Relaxed surfaces of WAl2O6 (P-31m)

Miller indices refer to the conventional cell with roughly a = 4.8 Å, c = 4.2 Å. A slab's termination, or an adsorbate's site, needn't be the most stable one. Unless it was free, the lattice is the bulk crystal's, which may come from another functional.

A (0001) slab (6 Al, 18 O and 3 W atoms), relaxed in r2SCAN+rVV10:
27
Lattice="4.7472 0 0 -2.3736 4.1112 0 0 0 27.5338" pbc="T T F"
O 3.189 0.069 8.362
O 0.839 1.315 8.362
O 3.093 2.727 8.362
W 0 0 9.188
Al 2.374 1.37 9.272
O 1.659 0.093 10.549
O 3.837 1.39 10.549
O 1.625 2.628 10.549
Al 0 2.741 11.486
Al 2.374 1.37 11.811
O 0.743 1.378 12.657
O -1.551 2.779 12.657
O 0.809 4.065 12.657
W 0 0 13.767
O 1.565 0.046 14.877
O 3.925 1.332 14.877
O 1.631 2.733 14.877
Al 0 2.741 15.723
Al 2.374 1.37 16.048
O 0.749 1.483 16.985
O -1.464 2.721 16.985
O 0.715 4.018 16.985
W 0 0 18.346
Al 0 2.741 18.262
O -0.72 1.384 19.172
O 1.535 2.796 19.172
O -0.815 4.042 19.172

A (11-20) slab (10 Al, 30 O and 5 W atoms), relaxed in r2SCAN+rVV10:
45
Lattice="4.2646 0 0 0 8.2224 0 0 0 25.8348" pbc="T T F"
O 1.56 0 7.18
O 0.849 2.777 7.372
O 0.849 5.445 7.372
Al 1.898 1.4 8.11
Al 1.898 6.823 8.11
W 0.091 4.111 8.306
O 2.997 2.747 8.819
O 2.997 5.475 8.819
O 3.243 0 9.015
O 1.094 1.387 9.764
O 1.063 4.111 9.812
O 1.094 6.836 9.764
W 4.229 0 10.531
Al 2.17 2.694 10.541
Al 2.17 5.529 10.541
O 3.17 1.378 11.346
O 3.163 4.111 11.295
O 3.17 6.845 11.346
O 1.122 0 12.121
O 1.112 2.763 12.132
O 1.112 5.459 12.132
Al 2.132 1.347 12.917
W 0 4.111 12.917
Al 2.132 6.875 12.917
O 3.142 0 13.713
O 3.152 2.763 13.703
O 3.152 5.459 13.703
O 1.095 1.378 14.489
O 1.101 4.111 14.54
O 1.095 6.845 14.489
W 0.036 0 15.304
Al 2.095 2.694 15.294
Al 2.095 5.529 15.294
O 3.202 4.111 16.023
O 3.171 1.387 16.071
O 3.171 6.836 16.071
O 1.022 0 16.819
O 1.268 2.747 17.015
O 1.268 5.475 17.015
W 4.173 4.111 17.529
Al 2.367 1.4 17.725
Al 2.367 6.823 17.725
O 3.415 2.777 18.463
O 3.415 5.445 18.463
O 2.705 0 18.655

A (10-11) slab (8 Al, 24 O and 4 W atoms), relaxed in r2SCAN+rVV10:
36
Lattice="4.7472 0 0 2.3736 5.9236 0 0 0 27.1166" pbc="T T F"
O 3.127 0.474 7.346
O 3.241 5.199 8.238
O 1.571 2.156 8.746
W 2.295 0.318 8.819
Al 2.285 3.91 8.931
O 5.406 4.377 9.223
O 3.972 1.057 9.786
Al 4.801 2.721 9.771
O 3.209 3.426 10.346
O 1.586 0.073 10.834
Al 4.76 0.705 11.449
O 5.583 2.467 11.357
O 6.351 4.98 11.821
W 2.397 3.225 12.193
O 3.196 1.521 12.272
Al 4.75 5.713 12.446
O 3.954 4.068 12.887
O 0.782 0.574 13.261
O 1.592 3.147 13.855
O 5.541 5.577 14.23
Al 4.744 3.931 14.67
O 3.924 2.2 14.845
W 4.724 0.496 14.924
O 3.143 4.665 15.295
Al 2.361 3.016 15.667
O 1.538 1.254 15.76
O 5.534 3.648 16.283
O 3.911 0.295 16.771
Al 2.319 1 17.345
O 3.149 2.664 17.33
O 4.088 5.268 17.894
Al 2.462 5.734 18.185
W 4.825 3.403 18.298
O 0.803 1.565 18.37
O 6.253 4.446 18.879
O 3.994 3.247 19.771

A (20-21) slab (12 Al, 36 O and 6 W atoms), relaxed in r2SCAN+rVV10:
54
Lattice="4.7472 0 0 2.3736 9.4683 0 0 0 27.4139" pbc="T T F"
O 3.076 1.759 7.346
O 1.246 3.551 8.15
O 0.827 0.749 8.524
W 2.16 2.034 8.75
Al 4.652 4.389 8.924
O 3.331 5.58 9.218
O 3.811 2.982 9.569
Al 6.995 9.283 9.612
O 2.995 0.359 9.747
O 6.372 7.57 10.027
O 5.606 4.922 10.372
O 1.501 2.441 10.784
W 2.43 5.886 10.824
Al 4.815 8.489 10.797
O 3.182 9.33 11.132
Al 4.704 3.243 11.195
O 3.993 6.955 11.38
O 3.169 4.325 11.628
O 3.923 1.801 12.057
Al 2.327 2.737 12.368
O 5.571 8.745 12.395
O 1.621 6.333 12.579
W 4.78 0.283 12.895
O 5.512 3.703 12.875
Al 4.769 7.202 13.111
O 1.578 1.268 13.318
O 3.178 8.154 13.569
O 3.943 5.699 13.845
O 3.169 3.117 14.096
Al 2.351 6.651 14.302
O 3.983 0.682 14.539
W 4.714 4.101 14.519
O 5.499 7.52 14.835
Al 2.42 1.648 15.046
O 1.55 5.108 15.019
O 0.825 2.583 15.357
O 1.578 0.059 15.786
O 3.127 6.897 16.034
Al 4.79 1.142 16.219
O 3.939 4.523 16.282
O 3.246 1.944 16.63
Al 2.306 5.364 16.617
W 4.691 7.967 16.59
O 6.262 8.93 17.042
O 5.496 6.283 17.387
O 1.753 4.025 17.667
O 0.936 1.402 17.845
Al 4.873 4.569 17.802
O 3.789 8.272 18.196
Al 2.469 9.463 18.49
W 2.587 2.351 18.664
O 3.92 3.636 18.889
O 3.501 0.834 19.264
O 1.671 2.625 20.068

A (0001) slab (10 Al, 30 O and 5 W atoms), relaxed in r2SCAN+rVV10 with the first 17 atoms held:
45
Lattice="4.7472 0 0 -2.3736 4.1112 0 0 0 36.063" pbc="T T F"
O 1.573 0 14.873
O -0.787 1.363 14.873
O 1.587 2.749 14.873
Al 2.374 1.37 15.899
Al 0 2.741 15.899
O 3.174 0 16.926
O 0.787 1.363 16.926
O -1.587 2.749 16.926
W 0 0 18.032
O 1.573 0 19.137
O -0.787 1.363 19.137
O 1.587 2.749 19.137
Al 2.374 1.37 20.164
Al 0 2.741 20.164
O 3.174 0 21.19
O 0.787 1.363 21.19
O -1.587 2.749 21.19
O 3.189 0.068 8.36
O 0.838 1.315 8.36
O 3.094 2.728 8.36
W 0 0 9.187
Al 2.374 1.37 9.268
O 1.661 0.091 10.546
O 3.838 1.393 10.546
O 1.622 2.627 10.546
Al 0 2.741 11.49
Al 2.374 1.37 11.804
O 0.748 1.374 12.655
O -1.558 2.777 12.655
O 0.81 4.072 12.655
W 0 0 13.764
W 0 0 22.299
O 1.563 0.039 23.408
O 3.932 1.334 23.408
O 1.626 2.738 23.408
Al 0 2.741 24.259
Al 2.374 1.37 24.573
O 0.752 1.484 25.517
O -1.464 2.718 25.517
O 0.713 4.02 25.517
Al 0 2.741 26.795
W 0 0 26.876
O -0.72 1.383 27.703
O 1.536 2.796 27.703
O -0.816 4.043 27.703
